Relaxed surfaces of Sb2Mo2O11 (R32)

Miller indices refer to the conventional cell with roughly a = 5.2 Å, c = 27.2 Å. A slab's termination, or an adsorbate's site, needn't be the most stable one. Unless it was free, the lattice is the bulk crystal's, which may come from another functional.

A (0001) slab (4 Mo, 22 O and 4 Sb atoms), relaxed in r2SCAN+rVV10:
30
Lattice="5.2617 0 0 -2.6308 4.5567 0 0 0 32.5592" pbc="T T F"
O 0 0 7.331
Mo 0 0 9.002
O 0.602 1.612 9.545
O -1.536 3.229 9.545
O 0.934 4.272 9.545
Sb 0 3.038 10.838
O -0.96 1.665 11.801
O 1.669 2.893 11.801
O -0.709 4.555 11.801
Sb 2.631 1.519 12.759
O 3.586 0.31 14.058
O 1.106 1.296 14.058
O 3.2 2.951 14.058
Mo 0 0 14.63
O 0 3.038 16.244
O 0 0 16.315
Mo 0 3.038 17.93
O 3.2 0.087 18.501
O 1.106 1.742 18.501
O 3.586 2.728 18.501
Sb 2.631 1.519 19.8
O 1.669 0.145 20.758
O 4.302 1.373 20.758
O 1.922 3.039 20.758
Sb 0 0 21.721
O 0.602 1.426 23.014
O -1.697 3.322 23.014
O 1.095 4.365 23.014
Mo 0 3.038 23.557
O 0 3.038 25.229
